Relaxed crystal structures

LiFeVO4 (Cmcm), relaxed in r2SCAN+U:
{"group": "Cmcm", "cell": {"a": 5.783, "b": 8.516, "c": 6.265}, "sites": [["Li", "4c", 0, 0.3371, 0.25], ["Fe", "4a", 0, 0, 0], ["V", "4c", 0, 0.6472, 0.25], ["O", "8f", 0, 0.2384, 0.5274], ["O", "8g", 0.2353, 0.5212, 0.25]]}
